Relaxed structures: Fm-3m Mg2Ge(110) on Imma Zn2SnO4(100) [spinel (110)]

2 cells of Mg2Ge(110) on 1 of Zn2SnO4(100), with [001] along [010]; the film is strained by −1.7% and −3.5% in the plane and +1.3% along its normal. The learned potential PET-MAD placed the film on the substrate, for up to three pairs of terminations. DFT then relaxed up to 6 Å on each side of the interface, with the rest of the substrate held and the rest of the film rigid, and the same atoms of each slab alone.

The interface (20 Ge, 40 Mg, 64 O, 16 Sn and 32 Zn atoms), relaxed in r2SCAN+rVV10:
172
Lattice="6.236 0 0 0 8.6596 0 0 0 60.48" pbc="T T F"
O 6.038 6.796 6.927
O 0.669 1.798 7.12
Sn 0.138 8.655 7.56
Zn 0.736 5.498 7.715
O 4.754 8.602 8.718
Zn 1.648 1.905 8.802
O 1.516 4.312 8.844
O 1.656 8.512 8.822
O 4.718 4.628 8.911
Zn 4.628 6.718 9.011
Zn 4.685 1.179 10.22
O 3.034 2.311 10.154
Sn 3.134 4.346 10.207
O 0.119 2.265 10.274
Sn 6.201 4.283 10.325
O 6.176 6.345 10.356
O 3.19 6.373 10.357
Zn 1.556 7.447 10.384
O 1.583 4.298 11.656
O 4.642 4.304 11.698
Zn 1.571 2.182 11.788
Zn 4.68 6.451 11.835
O 1.563 0.047 11.921
O 4.673 8.648 11.89
Sn 0 0 13.288
Sn 3.118 0 13.288
O 0.106 2.038 13.288
O 3.013 2.038 13.288
Zn 4.677 3.108 13.288
Zn 1.559 5.552 13.288
O 3.224 6.622 13.288
O 6.13 6.622 13.288
O 1.559 0.006 14.688
O 4.677 8.654 14.688
Zn 1.559 2.165 14.784
Zn 4.677 6.495 14.784
O 1.559 4.324 14.881
O 4.677 4.335 14.881
Zn 4.677 1.222 16.281
O 0.106 2.292 16.281
O 3.013 2.292 16.281
Sn 0 4.33 16.281
Sn 3.118 4.33 16.281
O 3.224 6.368 16.281
O 6.13 6.368 16.281
Zn 1.559 7.438 16.281
O 1.559 4.324 17.68
O 4.677 4.335 17.68
Zn 1.559 2.165 17.777
Zn 4.677 6.495 17.777
O 1.559 0.006 17.874
O 4.677 8.654 17.874
Sn 0 0 19.273
Sn 3.118 0 19.273
O 0.106 2.038 19.273
O 3.013 2.038 19.273
Zn 4.677 3.108 19.273
Zn 1.559 5.552 19.273
O 3.224 6.622 19.273
O 6.13 6.622 19.273
O 1.559 0.006 20.672
O 4.677 8.654 20.672
Zn 1.559 2.165 20.769
Zn 4.677 6.495 20.769
O 1.559 4.324 20.866
O 4.677 4.335 20.866
Zn 4.677 1.222 22.265
O 0.106 2.292 22.265
O 3.013 2.292 22.265
Sn 0 4.33 22.265
Sn 3.118 4.33 22.265
O 3.224 6.368 22.265
O 6.13 6.368 22.265
Zn 1.559 7.438 22.265
O 1.559 4.324 23.664
O 4.677 4.335 23.664
Zn 1.559 2.165 23.761
Zn 4.677 6.495 23.761
O 1.559 0.006 23.858
O 4.677 8.654 23.858
Sn 0 0 25.257
Sn 3.118 0 25.257
O 0.106 2.038 25.257
O 3.013 2.038 25.257
Zn 4.677 3.108 25.257
Zn 1.559 5.552 25.257
O 3.224 6.622 25.257
O 6.13 6.622 25.257
O 1.556 0.023 26.646
O 4.675 8.605 26.642
Zn 1.559 2.222 26.683
Zn 4.663 6.466 26.736
O 1.554 4.344 26.846
O 4.667 4.374 26.88
O 0.003 2.286 28.169
O 3.048 2.289 28.17
Zn 4.64 1.146 28.261
Sn 0.009 4.341 28.255
Sn 3.094 4.318 28.3
O 3.188 6.355 28.308
O 6.168 6.386 28.335
Zn 1.569 7.516 28.3
Zn 1.476 1.971 29.44
O 1.529 4.017 29.612
Zn 4.683 6.737 29.634
O 4.687 4.439 29.66
O 4.632 0.015 29.825
O 1.717 0.133 29.787
Sn 3.172 0.076 31.177
Zn 5.072 3.646 31.326
O 3.88 6.76 31.625
O 3.929 2.011 31.866
Mg 2.383 6.17 32.804
Mg 5.433 6.53 32.847
Ge 0.597 4.186 32.983
Ge 1.006 8.513 33.043
Mg 5.464 1.778 33.138
Mg 2.389 2.252 33.09
Mg 5.46 4.189 35.312
Ge 3.917 6.338 35.287
Mg 2.37 8.494 35.333
Ge 3.914 2.014 35.404
Mg 2.301 4.21 35.378
Mg 5.509 8.473 35.432
Mg 2.374 1.997 37.649
Mg 5.46 2.036 37.644
Ge 0.821 4.181 37.641
Mg 5.451 6.31 37.628
Mg 2.384 6.361 37.631
Ge 0.783 8.501 37.654
Ge 3.921 2.012 39.921
Mg 2.346 4.177 39.921
Mg 5.493 4.176 39.92
Ge 3.921 6.342 39.921
Mg 2.346 8.507 39.921
Mg 5.493 8.506 39.92
Mg 2.375 2.011 42.191
Mg 5.464 2.012 42.192
Ge 0.803 4.177 42.192
Mg 2.375 6.341 42.191
Mg 5.464 6.342 42.192
Ge 0.803 8.507 42.192
Ge 3.921 2.012 44.463
Mg 2.346 4.177 44.463
Mg 5.493 4.176 44.463
Ge 3.921 6.342 44.463
Mg 2.346 8.507 44.463
Mg 5.493 8.506 44.463
Mg 2.375 2.011 46.734
Mg 5.464 2.012 46.734
Ge 0.803 4.177 46.734
Mg 2.375 6.341 46.734
Mg 5.464 6.342 46.734
Ge 0.803 8.507 46.734
Ge 3.921 2.012 49.006
Mg 2.346 4.177 49.006
Mg 5.493 4.176 49.005
Ge 3.921 6.342 49.006
Mg 2.346 8.507 49.006
Mg 5.493 8.506 49.005
Mg 2.398 2.01 51.299
Mg 5.437 2.01 51.3
Ge 0.801 4.176 51.324
Mg 2.398 6.34 51.299
Mg 5.437 6.34 51.3
Ge 0.801 8.505 51.324
Mg 2.454 4.173 53.487
Mg 5.381 4.174 53.492
Mg 2.454 8.502 53.487
Mg 5.381 8.504 53.492
Ge 3.92 2.008 53.584
Ge 3.92 6.337 53.584

The strained slab of Fm-3m Mg2Ge(110) alone (20 Ge and 40 Mg atoms), relaxed in r2SCAN+rVV10:
60
Lattice="6.236 0 0 0 8.6596 0 0 0 33.6" pbc="T T F"
Ge 0.755 4.181 6.519
Ge 0.755 8.511 6.519
Mg 2.221 2.016 6.633
Mg 5.526 2.016 6.633
Mg 2.221 6.346 6.633
Mg 5.526 6.345 6.633
Ge 3.874 2.017 8.8
Mg 2.272 4.182 8.831
Mg 5.476 4.182 8.831
Ge 3.874 6.346 8.8
Mg 2.272 8.512 8.831
Mg 5.475 8.512 8.831
Mg 2.323 2.019 11.113
Mg 5.427 2.019 11.113
Ge 0.757 4.184 11.136
Mg 2.323 6.348 11.113
Mg 5.427 6.349 11.113
Ge 0.757 8.513 11.136
Ge 3.876 2.021 13.386
Mg 2.301 4.186 13.386
Mg 5.448 4.186 13.385
Ge 3.876 6.351 13.386
Mg 2.301 8.516 13.386
Mg 5.448 8.515 13.385
Mg 2.33 2.021 15.657
Mg 5.419 2.021 15.657
Ge 0.758 4.186 15.657
Mg 2.33 6.351 15.657
Mg 5.419 6.351 15.657
Ge 0.758 8.516 15.657
Ge 3.876 2.021 17.928
Mg 2.301 4.186 17.929
Mg 5.448 4.186 17.928
Ge 3.876 6.351 17.928
Mg 2.301 8.516 17.929
Mg 5.448 8.515 17.928
Mg 2.33 2.021 20.199
Mg 5.419 2.021 20.2
Ge 0.758 4.186 20.2
Mg 2.33 6.351 20.199
Mg 5.419 6.351 20.2
Ge 0.758 8.516 20.2
Ge 3.876 2.021 22.471
Mg 2.301 4.186 22.471
Mg 5.448 4.186 22.471
Ge 3.876 6.351 22.471
Mg 2.301 8.516 22.471
Mg 5.448 8.515 22.471
Mg 2.353 2.019 24.764
Mg 5.392 2.019 24.766
Ge 0.756 4.185 24.789
Mg 2.353 6.349 24.764
Mg 5.392 6.349 24.766
Ge 0.756 8.515 24.789
Ge 3.875 2.017 27.049
Mg 2.41 4.182 26.953
Mg 5.336 4.183 26.957
Ge 3.875 6.346 27.049
Mg 2.41 8.511 26.953
Mg 5.336 8.513 26.957

The interface (20 Ge, 40 Mg, 64 O, 16 Sn and 32 Zn atoms), relaxed in r2SCAN+rVV10:
172
Lattice="6.236 0 0 0 8.6596 0 0 0 60.48" pbc="T T F"
O 4.678 8.449 7.542
O 1.559 8.485 7.585
Zn 4.679 6.546 7.747
Sn 0.044 0.073 8.82
Sn 3.076 0.074 8.818
O 3.232 6.504 8.965
O 6.124 6.5 8.965
O 0.079 2.069 9.052
O 3.04 2.07 9.051
Zn 1.561 5.753 9.333
Zn 4.679 2.835 9.411
O 1.56 8.603 10.339
O 4.678 8.624 10.296
Zn 1.561 2.143 10.406
O 1.56 4.321 10.623
O 4.676 4.372 10.623
Zn 4.676 6.604 10.568
Zn 4.676 1.171 11.935
O 0.1 2.283 11.998
O 3.015 2.283 11.998
Sn 3.12 4.318 12.016
Sn 6.234 4.318 12.015
O 3.209 6.367 11.999
O 6.143 6.367 11.998
Zn 1.559 7.493 11.97
O 1.559 4.324 13.398
O 4.677 4.335 13.398
Zn 1.559 2.165 13.495
Zn 4.677 6.495 13.495
O 1.559 0.006 13.592
O 4.677 8.654 13.592
Sn 0 0 14.991
Sn 3.118 0 14.991
O 0.106 2.038 14.991
O 3.013 2.038 14.991
Zn 4.677 3.108 14.991
Zn 1.559 5.552 14.991
O 3.224 6.622 14.991
O 6.13 6.622 14.991
O 1.559 0.006 16.39
O 4.677 8.654 16.39
Zn 1.559 2.165 16.487
Zn 4.677 6.495 16.487
O 1.559 4.324 16.584
O 4.677 4.335 16.584
Zn 4.677 1.222 17.983
O 0.106 2.292 17.983
O 3.013 2.292 17.983
Sn 0 4.33 17.983
Sn 3.118 4.33 17.983
O 3.224 6.368 17.983
O 6.13 6.368 17.983
Zn 1.559 7.438 17.983
O 1.559 4.324 19.382
O 4.677 4.335 19.382
Zn 1.559 2.165 19.479
Zn 4.677 6.495 19.479
O 1.559 0.006 19.576
O 4.677 8.654 19.576
Sn 0 0 20.975
Sn 3.118 0 20.975
O 0.106 2.038 20.975
O 3.013 2.038 20.975
Zn 4.677 3.108 20.975
Zn 1.559 5.552 20.975
O 3.224 6.622 20.975
O 6.13 6.622 20.975
O 1.559 0.006 22.375
O 4.677 8.654 22.375
Zn 1.559 2.165 22.472
Zn 4.677 6.495 22.472
O 1.559 4.324 22.569
O 4.677 4.335 22.569
Zn 4.677 1.222 23.968
O 0.106 2.292 23.968
O 3.013 2.292 23.968
Sn 0 4.33 23.968
Sn 3.118 4.33 23.968
O 3.224 6.368 23.968
O 6.13 6.368 23.968
Zn 1.559 7.438 23.968
O 1.559 4.324 25.367
O 4.677 4.335 25.367
Zn 1.559 2.165 25.464
Zn 4.677 6.495 25.464
O 1.559 0.006 25.561
O 4.677 8.654 25.561
Sn 3.13 -0.001 26.947
Sn 6.224 -0.001 26.947
O 0.089 2.042 26.935
O 3.029 2.042 26.935
Zn 1.559 5.595 26.913
Zn 4.677 3.131 26.955
O 3.241 6.623 27.017
O 6.113 6.623 27.017
O 1.559 0.018 28.295
Zn 1.559 2.24 28.341
O 4.677 8.641 28.385
O 1.559 4.358 28.529
O 4.677 4.358 28.585
Zn 4.677 6.548 28.611
Zn 1.559 7.42 29.822
O 0.141 2.228 29.888
O 2.979 2.228 29.885
Sn 0.029 4.287 29.93
Sn 3.09 4.286 29.93
Zn 4.678 1.152 30.065
O 3.172 6.312 30.111
O 6.182 6.312 30.111
Zn 1.563 0.973 30.84
O 4.677 4.003 31.345
O 1.56 4.034 31.409
Mg 3.143 7.233 32.059
Mg 6.209 7.235 32.059
Ge 4.674 0.781 32.502
Mg 0.025 3.024 32.592
Mg 3.091 3.027 32.595
Ge 4.676 5.299 32.919
Ge 1.557 7.147 34.638
Mg 3.128 0.608 34.706
Mg 6.221 0.608 34.706
Ge 1.557 2.762 34.83
Mg 0.073 4.973 34.902
Mg 3.042 4.973 34.902
Ge 4.676 0.641 37.032
Mg 0.025 7.172 37.011
Mg 3.091 7.172 37.011
Mg 0.002 2.782 37.058
Mg 3.114 2.782 37.057
Ge 4.676 4.986 37.086
Mg 3.13 0.648 39.319
Mg 6.219 0.649 39.32
Ge 1.558 2.813 39.319
Mg 3.13 4.978 39.319
Mg 6.219 4.978 39.32
Ge 1.558 7.143 39.319
Ge 4.676 0.648 41.591
Mg 0.012 2.813 41.59
Mg 3.101 2.813 41.591
Ge 4.676 4.978 41.591
Mg 0.012 7.143 41.59
Mg 3.101 7.143 41.591
Mg 3.13 0.648 43.861
Mg 6.219 0.649 43.862
Ge 1.558 2.813 43.862
Mg 3.13 4.978 43.861
Mg 6.219 4.978 43.862
Ge 1.558 7.143 43.862
Ge 4.676 0.648 46.133
Mg 0.012 2.813 46.133
Mg 3.101 2.813 46.133
Ge 4.676 4.978 46.133
Mg 0.012 7.143 46.133
Mg 3.101 7.143 46.133
Mg 3.13 0.648 48.404
Mg 6.219 0.649 48.405
Ge 1.558 2.813 48.405
Mg 3.13 4.978 48.404
Mg 6.219 4.978 48.405
Ge 1.558 7.143 48.405
Ge 4.674 0.647 50.723
Mg 0.035 2.812 50.698
Mg 3.074 2.812 50.699
Ge 4.674 4.977 50.723
Mg 0.035 7.141 50.698
Mg 3.074 7.141 50.699
Mg 0.091 0.644 52.886
Mg 3.018 0.646 52.89
Mg 0.091 4.974 52.886
Mg 3.018 4.976 52.89
Ge 1.557 2.809 52.983
Ge 1.557 7.139 52.983
